Relaxed point defects in GeGa2Se2Si (R3m)

Each is one defect in a periodic cell, named by the atoms that it adds and removes. Nearby atoms may have rearranged, and its site needn't be the most stable one. Unless it was free, the lattice is the bulk crystal's, which may come from another functional.

One Se vacancy (Ga16Ge8Se15Si8, charge -4), relaxed in r2SCAN+rVV10:
47
Lattice="1.9156 -9.9536 0 -9.5778 -3.3179 0 0 -4.4238 -11.1305" pbc="T T T"
Se -3.793 -8.814 -9.576
Se -7.681 -15.467 -9.527
Se -3.855 -15.459 -9.547
Se -1.905 -12.155 -9.53
Se -5.742 -12.141 -9.527
Se -7.651 -8.815 -9.535
Se 0.009 -8.823 -9.515
Se -1.916 -5.483 -9.525
Ga -3.827 -13.256 -8.399
Ga -7.663 -13.24 -8.353
Ga -5.703 -9.912 -8.404
Ga -1.903 -9.925 -8.363
Ga -7.669 -6.618 -8.395
Ga -3.83 -6.618 -8.401
Ga 0.013 -6.615 -8.369
Ga 0.005 -13.246 -8.334
Si -3.836 -13.266 -6.008
Si -7.706 -13.245 -5.988
Si -5.762 -9.967 -6.028
Si -1.891 -9.941 -5.994
Si -3.79 -6.657 -6.011
Si -0.006 -6.652 -6.01
Si -7.672 -6.629 -6.005
Si -1.91 -3.235 -5.941
Ge -5.769 -14.363 -5.176
Ge -3.824 -11.046 -5.171
Ge -5.74 -7.747 -5.197
Ge -3.823 -4.428 -5.192
Ge -0.008 -4.435 -5.159
Ge -7.657 -11.042 -5.108
Ge -1.901 -7.754 -5.075
Ge -0.006 -11.001 -4.986
Ga -3.844 -11.102 -2.706
Ga -5.775 -7.85 -2.749
Ga -7.694 -4.446 -2.721
Ga -3.809 -4.432 -2.746
Ga 0.004 -4.445 -2.695
Ga -8.189 -11.349 -2.61
Ga -1.351 -8.062 -2.559
Ga -0.026 -10.405 -2.409
Se -5.764 -12.207 -1.695
Se -7.675 -8.896 -1.652
Se -3.855 -8.873 -1.71
Se -5.736 -5.594 -1.713
Se -1.929 -5.547 -1.689
Se -3.869 -2.276 -1.666
Se 0.026 -2.255 -1.661

One Se vacancy (Ga16Ge8Se15Si8, charge -1, atomic moments summing to 0.6 μB), relaxed in r2SCAN+rVV10:
47
Lattice="1.9156 -9.9536 0 -9.5778 -3.3179 0 0 -4.4238 -11.1305" pbc="T T T"
Se -7.686 -15.495 -9.533
Se -3.841 -15.46 -9.499
Se -5.736 -12.126 -9.535
Se -1.908 -12.146 -9.515
Se -7.672 -8.828 -9.501
Se -3.86 -8.81 -9.485
Se -0.01 -8.813 -9.532
Se -1.938 -5.495 -9.449
Ga -7.654 -13.261 -8.449
Ga -3.831 -13.244 -8.39
Ga -5.766 -9.942 -8.353
Ga -1.918 -9.923 -8.399
Ga -7.671 -6.62 -8.382
Ga -0.001 -6.62 -8.367
Ga -0.004 -13.232 -8.332
Ga -3.853 -6.615 -8.34
Si -7.669 -13.265 -6.072
Si -3.843 -13.256 -5.995
Si -5.779 -9.963 -5.953
Si -1.915 -9.94 -6.015
Si -7.678 -6.626 -5.988
Si -0.004 -6.639 -5.989
Si -3.851 -6.623 -5.947
Si -1.921 -3.275 -5.935
Ge -5.765 -14.363 -5.176
Ge -3.83 -11.045 -5.164
Ge -1.923 -7.74 -5.153
Ge -0.009 -4.424 -5.152
Ge -7.688 -11.099 -5.131
Ge 0.013 -11 -5.134
Ge -5.772 -7.745 -5.145
Ge -3.842 -4.399 -5.145
Ga -7.93 -11.504 -2.695
Ga -3.808 -11.056 -2.726
Ga 0.219 -10.585 -2.698
Ga -1.745 -7.879 -2.67
Ga -5.793 -7.843 -2.709
Ga -7.631 -4.461 -2.731
Ga -0.006 -4.465 -2.714
Ga -3.779 -4.366 -2.709
Se -7.75 -9.075 -1.674
Se -3.689 -2.04 -1.687
Se -5.712 -12.221 -1.639
Se -3.848 -8.872 -1.615
Se -5.715 -5.568 -1.639
Se -1.916 -5.549 -1.623
Se 0.032 -2.219 -1.646

One Se vacancy (Ga16Ge8Se15Si8, charge -3, atomic moments summing to 0.6 μB), relaxed in r2SCAN+rVV10:
47
Lattice="1.9156 -9.9536 0 -9.5778 -3.3179 0 0 -4.4238 -11.1305" pbc="T T T"
Se -7.694 -15.473 -9.537
Se -3.871 -15.444 -9.548
Se -5.754 -12.127 -9.533
Se -1.918 -12.144 -9.522
Se -7.672 -8.82 -9.51
Se -3.846 -8.813 -9.525
Se -0.012 -8.814 -9.524
Se -1.935 -5.489 -9.494
Ga -7.67 -13.247 -8.396
Ga -3.843 -13.245 -8.399
Ga -5.75 -9.928 -8.36
Ga -1.92 -9.916 -8.373
Ga -7.681 -6.609 -8.394
Ga -3.868 -6.602 -8.387
Ga -0.007 -6.619 -8.357
Ga -0.01 -13.239 -8.336
Si -3.849 -13.255 -6.005
Si -7.698 -13.248 -6.026
Si -5.788 -9.961 -5.972
Si -1.917 -9.916 -6.002
Si -0.032 -6.65 -5.993
Si -7.686 -6.622 -6.001
Si -3.825 -6.636 -6.002
Si -1.93 -3.254 -5.943
Ge -5.775 -14.358 -5.171
Ge -3.832 -11.041 -5.166
Ge -5.76 -7.732 -5.175
Ge -3.846 -4.416 -5.17
Ge -0.019 -4.429 -5.163
Ge -7.695 -11.068 -5.099
Ge -0.012 -10.997 -5.07
Ge -1.939 -7.733 -5.079
Ga -3.802 -11.09 -2.713
Ga -5.765 -7.841 -2.731
Ga -7.648 -4.457 -2.718
Ga 0.015 -4.463 -2.709
Ga -3.774 -4.4 -2.726
Ga -8.054 -11.497 -2.621
Ga 0.157 -10.468 -2.58
Ga -1.449 -8.035 -2.572
Se -5.688 -12.226 -1.652
Se -7.687 -8.981 -1.684
Se -3.835 -8.874 -1.691
Se -5.71 -5.579 -1.675
Se -1.91 -5.553 -1.677
Se 0.054 -2.259 -1.656
Se -3.744 -2.163 -1.693

One interstitial Ga atom (Ga17Ge8Se16Si8, charge -1), relaxed in r2SCAN+rVV10:
49
Lattice="1.9156 -9.9536 0 -9.5778 -3.3179 0 0 -4.4238 -11.1305" pbc="T T T"
Ga -0.025 -11.059 -11.106
Se -3.841 -15.464 -9.503
Se -5.795 -12.139 -9.535
Se -3.832 -8.851 -9.54
Se -7.647 -8.781 -9.493
Se -1.877 -5.451 -9.543
Se -7.653 -15.455 -9.435
Se -1.939 -12.166 -9.43
Se -0.013 -8.829 -9.44
Ga -3.928 -13.292 -8.358
Ga -5.735 -9.921 -8.405
Ga -1.943 -9.938 -8.358
Ga -3.788 -6.624 -8.448
Ga 0.025 -6.542 -8.385
Ga 0.013 -13.274 -8.342
Ga -7.617 -13.249 -8.335
Ga -7.589 -6.617 -8.32
Si -3.867 -6.616 -6.07
Si -7.665 -13.266 -5.968
Si -3.903 -13.265 -5.984
Si -5.756 -9.92 -6.019
Si -1.954 -9.943 -5.984
Si -7.651 -6.62 -5.961
Si -0.02 -6.615 -5.998
Si -1.934 -3.315 -5.979
Ge -3.869 -11.055 -5.153
Ge -7.664 -11.04 -5.192
Ge -0.022 -11.047 -5.185
Ge -5.732 -7.726 -5.157
Ge -1.953 -7.714 -5.207
Ge -3.877 -4.418 -5.216
Ge -0.004 -4.411 -5.169
Ge -5.771 -14.38 -5.095
Ga -7.614 -11.088 -2.765
Ga -1.933 -7.782 -2.772
Ga -3.883 -4.454 -2.784
Ga -3.819 -11.079 -2.709
Ga -0.001 -11.136 -2.743
Ga -5.658 -7.809 -2.705
Ga -7.664 -4.497 -2.659
Ga 0.034 -4.437 -2.742
Se 0.023 -8.867 -1.672
Se -1.93 -5.549 -1.677
Se -5.734 -12.188 -1.594
Se -7.662 -8.906 -1.603
Se -5.711 -5.581 -1.584
Se -3.823 -2.272 -1.627
Se -3.727 -8.909 -1.514
Se -0.029 -2.278 -1.547

One interstitial Ga atom (Ga17Ge8Se16Si8, charge -3), loosely relaxed in r2SCAN+rVV10:
49
Lattice="1.9156 -9.9536 0 -9.5778 -3.3179 0 0 -4.4238 -11.1305" pbc="T T T"
Se -7.663 -15.466 -9.606
Se -5.747 -12.158 -9.626
Se -1.901 -12.187 -9.567
Se -3.744 -8.879 -9.548
Se -7.648 -8.847 -9.526
Se 0.031 -8.845 -9.524
Se -1.829 -5.542 -9.47
Se -3.868 -15.498 -9.421
Ga -5.707 -9.976 -8.464
Ga -7.625 -13.283 -8.406
Ga -3.853 -13.208 -8.417
Ga 0.038 -13.25 -8.408
Ga -1.84 -10.011 -8.372
Ga -7.737 -6.635 -8.382
Ga -3.772 -6.649 -8.398
Ga 0.05 -6.659 -8.346
Si -3.855 -13.272 -6.059
Si -5.711 -9.991 -6.09
Si -7.714 -13.304 -6.016
Si -1.89 -9.976 -5.997
Si -3.828 -6.665 -6.041
Si -7.731 -6.635 -6.017
Si 0.001 -6.641 -5.98
Si -1.953 -3.296 -6.041
Ge -5.785 -7.769 -5.31
Ge -3.858 -4.452 -5.254
Ge -5.771 -14.37 -5.187
Ge -7.621 -11.074 -5.244
Ge -3.805 -11.068 -5.18
Ge -1.918 -7.761 -5.164
Ge -0.059 -4.42 -5.156
Ge -0.02 -11.083 -5.048
Ga -5.8 -7.774 -2.9
Ga -3.947 -3.895 -2.871
Ga -7.691 -11.032 -2.829
Ga -3.585 -11.477 -2.735
Ga -1.924 -7.759 -2.716
Ga -7.735 -4.478 -2.733
Ga -0.103 -4.484 -2.711
Ga -2.27 -1.966 -2.664
Se -3.942 -8.876 -1.873
Se 0.058 -8.789 -1.775
Se -5.798 -5.633 -1.795
Se -5.82 -12.204 -1.661
Se -7.658 -8.857 -1.742
Se -2.047 -5.535 -1.718
Se -0.007 -2.306 -1.587
Se -1.831 -11.003 -0.914
Ga -5.237 -3.124 -0.439

One interstitial Ga atom (Ga17Ge8Se16Si8, charge -2, atomic moments summing to 0.5 μB), loosely relaxed in r2SCAN+rVV10:
49
Lattice="1.9156 -9.9536 0 -9.5778 -3.3179 0 0 -4.4238 -11.1305" pbc="T T T"
Se -7.685 -15.489 -9.595
Se -5.744 -12.214 -9.56
Se -3.868 -15.491 -9.459
Se -1.922 -12.193 -9.545
Se -7.649 -8.868 -9.531
Se -3.772 -8.888 -9.546
Se 0.017 -8.87 -9.516
Se -1.877 -5.555 -9.53
Ga -5.72 -10.009 -8.459
Ga -7.652 -13.318 -8.39
Ga 0.01 -13.289 -8.421
Ga -1.857 -10.015 -8.371
Ga 0.019 -6.659 -8.39
Ga -7.728 -6.646 -8.412
Ga -3.802 -6.646 -8.412
Ga -3.828 -13.247 -8.347
Si -5.72 -10.016 -6.08
Si -7.723 -13.323 -6.001
Si -3.829 -13.296 -5.962
Si -1.895 -9.988 -5.987
Si -3.842 -6.668 -6.05
Si -7.733 -6.646 -6.041
Si -0.006 -6.644 -6.015
Si -1.971 -3.351 -6.046
Ge -5.791 -7.787 -5.335
Ge -5.781 -14.39 -5.187
Ge -7.643 -11.087 -5.247
Ge -1.923 -7.762 -5.197
Ge -0.053 -4.434 -5.166
Ge -3.808 -11.075 -5.132
Ge -0.032 -11.131 -5.087
Ge -3.845 -4.497 -5.143
Ga -5.897 -7.727 -2.939
Ga -7.678 -11.035 -2.828
Ga -1.855 -7.748 -2.764
Ga -7.753 -4.467 -2.751
Ga -3.805 -10.88 -2.677
Ga -0.04 -4.455 -2.715
Ga -3.656 -4.143 -2.695
Ga -2.282 -1.94 -2.728
Se 0.083 -8.819 -1.805
Se -3.978 -8.611 -1.77
Se -5.862 -5.641 -1.793
Se -5.729 -12.165 -1.686
Se -7.647 -8.875 -1.718
Se -1.89 -5.603 -1.624
Se -0.04 -2.27 -1.597
Se -1.926 -10.973 -1.095
Ga -5.062 -3.217 -0.579

One interstitial Ga atom (Ga17Ge8Se16Si8, charge -4, atomic moments summing to 0.5 μB), loosely relaxed in r2SCAN+rVV10:
49
Lattice="1.9156 -9.9536 0 -9.5778 -3.3179 0 0 -4.4238 -11.1305" pbc="T T T"
Se -5.733 -12.156 -9.673
Se -7.687 -15.449 -9.595
Se -1.902 -12.184 -9.553
Se -7.698 -8.81 -9.624
Se -3.737 -8.865 -9.547
Se 0.035 -8.823 -9.519
Se -3.895 -15.497 -9.426
Se -1.829 -5.527 -9.407
Ga -5.758 -9.951 -8.541
Ga -7.607 -13.25 -8.415
Ga -3.863 -13.194 -8.409
Ga 0.029 -13.23 -8.364
Ga -1.842 -10.004 -8.363
Ga -7.759 -6.641 -8.403
Ga -3.805 -6.636 -8.387
Ga 0.084 -6.64 -8.338
Si -5.74 -9.983 -6.18
Si -3.873 -13.244 -6.053
Si -7.728 -13.297 -6.033
Si -1.916 -9.991 -5.995
Si -7.749 -6.639 -6.035
Si -3.847 -6.64 -6.026
Si 0.008 -6.649 -5.974
Si -1.97 -3.289 -5.996
Ge -5.8 -7.781 -5.342
Ge -5.786 -14.37 -5.205
Ge -7.607 -11.073 -5.249
Ge -3.872 -11.039 -5.194
Ge -1.931 -7.764 -5.185
Ge -3.887 -4.427 -5.2
Ge -0.065 -4.428 -5.145
Ge -0.027 -11.067 -5.019
Ga -5.787 -7.825 -2.923
Ga -3.473 -11.453 -2.758
Ga -7.647 -11.081 -2.833
Ga -3.915 -3.885 -2.788
Ga -1.886 -7.785 -2.735
Ga -7.736 -4.503 -2.748
Ga -0.087 -4.495 -2.699
Ga -2.326 -1.913 -2.624
Se -3.905 -8.893 -1.874
Se 0.085 -8.826 -1.789
Se -5.823 -5.692 -1.816
Se -5.786 -12.231 -1.678
Se -7.644 -8.9 -1.75
Se -2.003 -5.584 -1.704
Se -0.018 -2.316 -1.597
Se -1.794 -11.008 -0.76
Ga -5.172 -3.134 -0.456

One interstitial Ge atom (Ga16Ge9Se16Si8, charge +4), relaxed in r2SCAN+rVV10:
49
Lattice="1.9156 -9.9536 0 -9.5778 -3.3179 0 0 -4.4238 -11.1305" pbc="T T T"
Se -5.653 -12.105 -9.575
Se -3.845 -8.755 -9.55
Se -7.623 -15.461 -9.507
Se -3.793 -15.456 -9.488
Se -1.871 -12.111 -9.508
Se -7.649 -8.831 -9.496
Se 0.045 -8.798 -9.507
Se -1.868 -5.531 -8.867
Ga -7.545 -13.211 -8.483
Ga -1.932 -9.856 -8.469
Ga -3.788 -13.227 -8.407
Ga -5.705 -9.93 -8.411
Ga -7.635 -6.622 -8.376
Ga 0.035 -13.043 -8.309
Ga -3.995 -6.699 -8.231
Ga 0.239 -6.726 -8.234
Si -7.583 -13.251 -6.081
Si -1.972 -9.928 -6.072
Si -3.844 -13.269 -6.003
Si -5.754 -9.945 -5.988
Si -7.636 -6.647 -5.973
Si -1.909 -3.372 -5.934
Si -3.878 -6.671 -5.843
Si 0.039 -6.665 -5.846
Ge 0.013 -11.021 -5.517
Ge -5.738 -14.393 -5.19
Ge -3.837 -11.062 -5.216
Ge -1.91 -7.761 -5.16
Ge -3.865 -4.416 -5.182
Ge 0.034 -4.42 -5.159
Ge -7.615 -11.099 -5.125
Ge -5.788 -7.778 -5.065
Ga 0 -11.088 -3.161
Ga -3.937 -11.022 -2.764
Ga -7.591 -4.392 -2.752
Ga -7.573 -11.096 -2.676
Ga -2.048 -7.809 -2.707
Ga -3.875 -4.609 -2.738
Ga -0.043 -4.593 -2.721
Ga -5.854 -7.797 -2.634
Se -3.79 -2.231 -1.916
Se -0.019 -9.009 -1.775
Se -0.09 -2.219 -1.83
Se -3.901 -8.897 -1.555
Se -5.792 -5.571 -1.553
Se -1.957 -5.621 -1.58
Se -5.711 -12.212 -1.541
Se -7.738 -8.938 -1.51
Ge -1.992 -1.229 -0.229

One interstitial Ge atom (Ga16Ge9Se16Si8, charge -2), loosely relaxed in r2SCAN+rVV10:
49
Lattice="1.9156 -9.9536 0 -9.5778 -3.3179 0 0 -4.4238 -11.1305" pbc="T T T"
Se -0.923 -12.76 -10.908
Se -3.747 -15.455 -9.622
Se -7.411 -15.438 -9.558
Se -5.814 -12.144 -9.603
Se -3.833 -8.818 -9.612
Se -1.768 -5.75 -9.554
Se 0.048 -8.935 -9.534
Se -7.619 -8.85 -9.5
Ga 0.124 -13.331 -8.742
Ga -3.783 -6.616 -8.477
Ga -7.632 -13.309 -8.364
Ga -5.682 -9.966 -8.439
Ga 0.098 -6.752 -8.359
Ga -7.517 -6.616 -8.405
Ga -4.133 -13.381 -8.349
Se -2.163 -12.052 -8.291
Ga -1.951 -9.671 -8.299
Si -1.871 -3.331 -6.27
Si -5.719 -9.974 -6.057
Si -3.822 -6.635 -6.108
Si -7.641 -13.29 -5.971
Si -3.915 -13.308 -5.982
Si 0.05 -6.679 -5.979
Si -7.631 -6.64 -6.018
Si -1.893 -9.863 -5.934
Ge -3.8 -4.406 -5.351
Ge -0.003 -4.429 -5.263
Ge -3.806 -11.065 -5.216
Ge 0.009 -11.127 -5.237
Ge -5.711 -7.758 -5.242
Ge -5.766 -14.425 -5.078
Ge -7.59 -11.076 -5.132
Ge -1.938 -7.657 -5.142
Ga -3.79 -4.423 -2.905
Ga -3.823 -11.072 -2.784
Ga -0.002 -11.105 -2.765
Ga -5.726 -7.78 -2.822
Ga -1.884 -7.727 -2.753
Ga 0.006 -4.456 -2.821
Ga -7.604 -11.084 -2.688
Ga -7.697 -4.478 -2.677
Ge 0.038 -8.877 -1.868
Se -3.861 -8.857 -1.686
Se -7.627 -8.827 -1.69
Se -5.683 -5.561 -1.736
Se -1.94 -5.48 -1.696
Se -3.842 -2.285 -1.711
Se -5.655 -12.209 -1.612
Se 0.003 -2.318 -1.622

One interstitial Ge atom (Ga16Ge9Se16Si8, charge -4), loosely relaxed in r2SCAN+rVV10:
49
Lattice="1.9156 -9.9536 0 -9.5778 -3.3179 0 0 -4.4238 -11.1305" pbc="T T T"
Se -7.511 -15.49 -9.868
Se -1.923 -5.622 -9.872
Se -5.56 -12.042 -9.842
Se -3.914 -8.785 -9.74
Se -3.823 -15.431 -9.552
Se 0.059 -8.873 -9.557
Se -7.652 -8.833 -9.566
Se -1.848 -12.187 -9.545
Ga -5.711 -10.009 -8.557
Ga -2.005 -9.899 -8.634
Ga -0.053 -6.664 -8.589
Ga -3.785 -6.621 -8.587
Ga -3.83 -13.147 -8.533
Ga -7.739 -6.565 -8.542
Ga -7.339 -13.41 -8.213
Ga 0.348 -13.317 -8.232
Ge 0.153 -11.091 -6.754
Si -1.923 -9.952 -6.259
Si -3.815 -6.594 -6.155
Si -0.115 -6.516 -6.16
Si -3.985 -13.241 -6.133
Si -5.793 -9.989 -6.142
Si -7.78 -6.57 -6.138
Ge -5.803 -7.713 -5.389
Ge -7.797 -11.005 -5.264
Ge -3.813 -11.032 -5.32
Ge -1.922 -7.775 -5.3
Ge -3.944 -4.366 -5.26
Ge -5.891 -14.341 -5.211
Ge -0.09 -4.333 -5.182
Si -2.049 -2.931 -5.168
Si 1.49 -10.042 -5.088
Ge -0.434 -10.887 -3.766
Ga -3.628 -11.122 -2.9
Ga -5.725 -7.801 -2.926
Ga -7.708 -11.059 -2.815
Ga -1.784 -7.833 -2.849
Ga -7.581 -4.531 -2.779
Ga -3.888 -4.457 -2.824
Ga 0.138 -4.457 -2.748
Se -5.736 -12.177 -1.863
Se -3.758 -8.897 -1.821
Se -1.906 -5.517 -1.799
Se -7.495 -8.883 -1.668
Se -5.668 -5.711 -1.69
Se 0.051 -8.436 -1.388
Se -9.16 -5.776 -1.367
Se -4.272 -2.558 -1.381
Ga -1.857 -1.275 -1.422

One interstitial Ge atom (Ga16Ge9Se16Si8, charge -1, atomic moments summing to 0.6 μB), relaxed in r2SCAN+rVV10:
49
Lattice="1.9156 -9.9536 0 -9.5778 -3.3179 0 0 -4.4238 -11.1305" pbc="T T T"
Se -3.823 -15.439 -9.558
Se -3.802 -8.807 -9.589
Se -1.876 -5.576 -9.572
Se -5.812 -12.143 -9.516
Se 0.004 -8.903 -9.495
Se -7.647 -8.826 -9.511
Se -7.444 -15.462 -9.275
Se -2.135 -12.148 -9.26
Ga 0.009 -13.286 -8.53
Ga -5.69 -9.914 -8.461
Ga -3.827 -6.601 -8.478
Ga 0.02 -6.668 -8.401
Ga -4.017 -13.306 -8.291
Ga -7.654 -13.23 -8.298
Ga -1.955 -9.889 -8.33
Ga -7.481 -6.672 -8.288
Si -5.697 -9.94 -6.085
Si -3.864 -6.628 -6.112
Si -1.914 -3.34 -6.114
Si -1.914 -9.961 -5.959
Si 0.011 -6.671 -6.018
Si -7.669 -13.272 -5.929
Si -3.895 -13.302 -5.932
Si -7.621 -6.676 -5.924
Ge -3.829 -4.437 -5.254
Ge -3.84 -11.071 -5.166
Ge -0.002 -11.127 -5.167
Ge -7.587 -11.026 -5.223
Ge -5.691 -7.774 -5.155
Ge -1.972 -7.717 -5.25
Ge -0.014 -4.453 -5.219
Ge -5.78 -14.422 -5.089
Ga -7.582 -11.049 -2.82
Ga -1.989 -7.731 -2.843
Ga -3.844 -4.471 -2.822
Ga -0.001 -4.51 -2.778
Ga -0.008 -11.225 -2.708
Ga -3.842 -11.087 -2.729
Ga -5.719 -7.8 -2.738
Ga -7.703 -4.475 -2.673
Ge 0.002 -8.902 -2.178
Se -7.626 -8.871 -1.663
Se -5.727 -5.584 -1.663
Se -1.962 -5.549 -1.684
Se -3.875 -2.322 -1.651
Se -5.732 -12.196 -1.61
Se -3.821 -8.881 -1.611
Se 0.005 -2.355 -1.596
Se -0.01 -7.932 -0.083

One interstitial Ge atom (Ga16Ge9Se16Si8, charge -3, atomic moments summing to 0.6 μB), loosely relaxed in r2SCAN+rVV10:
49
Lattice="1.9156 -9.9536 0 -9.5778 -3.3179 0 0 -4.4238 -11.1305" pbc="T T T"
Se -5.527 -12.02 -9.862
Se -7.672 -15.681 -9.734
Se -3.961 -8.769 -9.696
Se -1.956 -5.595 -9.719
Se -1.868 -12.147 -9.557
Se -0.019 -8.857 -9.598
Se -3.888 -15.44 -9.535
Se -7.668 -8.852 -9.541
Ga -3.837 -13.168 -8.517
Ga -5.739 -10.005 -8.524
Ga -2.05 -9.852 -8.521
Ga -0.045 -6.697 -8.528
Ga -7.744 -6.623 -8.47
Ga -3.846 -6.621 -8.519
Ga -7.258 -13.407 -8.367
Ga 0.044 -13.343 -8.372
Ge 0.359 -10.791 -6.842
Si -3.953 -13.243 -6.119
Si -5.774 -10.016 -6.108
Si -1.847 -9.959 -6.125
Si -7.721 -6.599 -6.075
Si -3.832 -6.616 -6.105
Si -0.058 -6.563 -6.106
Si -1.944 -3.112 -5.898
Ge -3.79 -11.044 -5.283
Ge -5.778 -7.761 -5.319
Ge -1.913 -7.754 -5.265
Ge -3.894 -4.366 -5.279
Ge -5.826 -14.363 -5.169
Ge -7.752 -11.004 -5.171
Ge -0.043 -4.362 -5.18
Si -7.977 -13.343 -4.997
Ge -0.419 -11.09 -4.159
Ga -5.726 -7.784 -2.865
Ga -3.664 -11.109 -2.85
Ga -1.84 -7.787 -2.828
Ga -3.834 -4.394 -2.816
Ga -7.682 -11.002 -2.745
Ga -7.558 -4.493 -2.74
Ga 0.076 -4.387 -2.732
Se -5.733 -12.151 -1.777
Ga 0.003 -11.229 -1.75
Se -3.778 -8.879 -1.761
Se -5.619 -5.651 -1.683
Se -1.894 -5.508 -1.739
Se -7.566 -8.819 -1.62
Se 0.021 -8.6 -1.476
Se -9.216 -5.689 -1.378
Se -4.23 -2.492 -1.338

One interstitial Si atom (Ga16Ge8Se16Si9, charge +4), loosely relaxed in r2SCAN+rVV10:
49
Lattice="1.9156 -9.9536 0 -9.5778 -3.3179 0 0 -4.4238 -11.1305" pbc="T T T"
Se -5.668 -12.117 -9.56
Se -3.881 -8.799 -9.552
Se -7.632 -15.473 -9.543
Se -3.839 -15.467 -9.47
Se -1.919 -12.131 -9.523
Se -7.654 -8.845 -9.473
Se 0.03 -8.826 -9.527
Se -1.912 -5.561 -9.268
Ga -7.557 -13.232 -8.489
Ga -1.95 -9.878 -8.469
Ga -3.814 -13.249 -8.366
Ga 0.015 -13.081 -8.393
Ga -5.721 -9.966 -8.369
Ga -7.677 -6.634 -8.353
Ga -4.015 -6.73 -8.28
Ga 0.187 -6.74 -8.291
Si -7.587 -13.249 -6.098
Si -1.974 -9.933 -6.087
Si -3.84 -13.279 -5.954
Si -7.648 -6.648 -5.952
Si -1.912 -3.402 -6.024
Si -5.741 -9.96 -5.946
Si -3.837 -6.652 -5.875
Si 0.001 -6.641 -5.887
Ge 0.013 -11.059 -5.566
Ge -5.76 -14.396 -5.157
Ge -3.809 -11.075 -5.158
Ge -7.655 -11.095 -5.146
Ge -5.764 -7.766 -5.091
Ge -1.899 -7.784 -5.14
Ge -3.843 -4.415 -5.139
Ge 0.013 -4.411 -5.131
Ga 0.022 -11.082 -3.217
Ga -7.513 -11.05 -2.691
Ga -3.91 -10.944 -2.716
Ga -2.084 -7.799 -2.69
Ga -5.834 -7.749 -2.658
Ga -3.826 -4.622 -2.691
Ga -0.076 -4.644 -2.696
Ga -7.534 -4.315 -2.723
Se 0.007 -9.061 -1.685
Se -3.679 -2.167 -1.728
Se -0.13 -2.178 -1.692
Se -5.676 -12.16 -1.498
Se -7.713 -8.903 -1.507
Se -3.907 -8.851 -1.494
Se -1.945 -5.653 -1.488
Se -5.779 -5.543 -1.511
Si -1.91 -1.175 -0.454

One interstitial Si atom (Ga16Ge8Se16Si9, charge -2), loosely relaxed in r2SCAN+rVV10:
49
Lattice="1.9156 -9.9536 0 -9.5778 -3.3179 0 0 -4.4238 -11.1305" pbc="T T T"
Se -0.891 -12.803 -10.979
Se -3.758 -15.451 -9.622
Se -7.42 -15.43 -9.56
Se -5.814 -12.142 -9.599
Se -3.839 -8.824 -9.603
Se 0.05 -8.92 -9.531
Se -7.621 -8.847 -9.499
Se -1.783 -5.747 -9.537
Ga 0.121 -13.324 -8.736
Ga -3.801 -6.622 -8.472
Ga -7.632 -13.303 -8.361
Ga -5.689 -9.968 -8.43
Ga 0.093 -6.738 -8.351
Ga -7.527 -6.613 -8.402
Ga -4.12 -13.373 -8.348
Se -2.128 -12.068 -8.326
Ga -1.947 -9.679 -8.301
Si -1.865 -3.337 -6.257
Si -3.829 -6.635 -6.105
Si -7.641 -13.285 -5.97
Si -3.912 -13.31 -5.98
Si -5.724 -9.973 -6.047
Si 0.053 -6.676 -5.973
Si -7.633 -6.638 -6.014
Si -1.891 -9.872 -5.938
Ge -3.798 -4.408 -5.345
Ge 0.001 -4.429 -5.25
Ge -3.807 -11.066 -5.217
Ge 0.013 -11.129 -5.236
Ge -5.716 -7.757 -5.236
Ge -1.939 -7.663 -5.158
Ge -5.766 -14.423 -5.08
Ge -7.593 -11.076 -5.117
Ga -3.783 -4.42 -2.901
Ga -3.82 -11.074 -2.786
Ga 0.001 -11.062 -2.766
Ga -5.732 -7.787 -2.817
Ga -1.857 -7.739 -2.771
Ga 0.009 -4.45 -2.809
Ga -7.645 -11.106 -2.675
Ga -7.69 -4.477 -2.678
Si 0.018 -8.873 -1.86
Se -3.85 -8.854 -1.702
Se -7.633 -8.839 -1.684
Se -5.677 -5.563 -1.736
Se -1.935 -5.493 -1.701
Se -3.83 -2.275 -1.716
Se -5.662 -12.205 -1.621
Se -0.001 -2.303 -1.627

One interstitial Si atom (Ga16Ge8Se16Si9, charge -4), loosely relaxed in r2SCAN+rVV10:
49
Lattice="1.9156 -9.9536 0 -9.5778 -3.3179 0 0 -4.4238 -11.1305" pbc="T T T"
Se -6.611 -16.07 -11.008
Se 0.06 -8.85 -9.654
Se -3.523 -15.469 -9.608
Se -5.645 -12.268 -9.615
Se -1.918 -12.2 -9.639
Se -7.471 -9.086 -9.606
Se -3.719 -8.923 -9.588
Se -1.764 -5.526 -9.643
Ga -7.509 -6.693 -8.794
Ga -1.792 -10.022 -8.48
Ga -3.636 -6.679 -8.466
Ga 0.11 -6.652 -8.504
Se -7.827 -15.406 -8.359
Ga -3.765 -13.336 -8.377
Ga -5.593 -10.092 -8.418
Ga -0.234 -13.412 -8.345
Ga -7.618 -13.026 -8.341
Si -7.535 -6.686 -6.303
Si -1.826 -10.034 -6.096
Si -3.704 -6.7 -6.094
Si 0.073 -6.673 -6.136
Si -3.691 -13.377 -5.981
Si -7.559 -13.247 -5.974
Si -5.613 -10.039 -6.035
Si -1.944 -3.454 -5.988
Ge 0.124 -4.445 -5.36
Ge 0.089 -11.14 -5.263
Ge -5.659 -7.785 -5.31
Ge -1.803 -7.826 -5.27
Ge -5.649 -14.489 -5.232
Ge -7.604 -11.03 -5.209
Ge -3.694 -11.147 -5.15
Ge -3.732 -4.615 -5.015
Ga -4.968 -3.836 -3.048
Ga -5.655 -7.731 -2.861
Ga 0.045 -4.542 -2.909
Ga -7.556 -11.065 -2.814
Ga 0.033 -11.144 -2.827
Ga -1.797 -7.699 -2.841
Ga -3.779 -11.08 -2.678
Ga -7.64 -4.464 -2.728
Si -5.701 -12.196 -1.882
Se 0.065 -8.912 -1.801
Se -7.578 -8.824 -1.782
Se -3.716 -8.764 -1.754
Se -1.799 -5.567 -1.814
Se -0.012 -2.369 -1.764
Se -3.703 -2.12 -1.576
Se -5.815 -5.73 -1.549
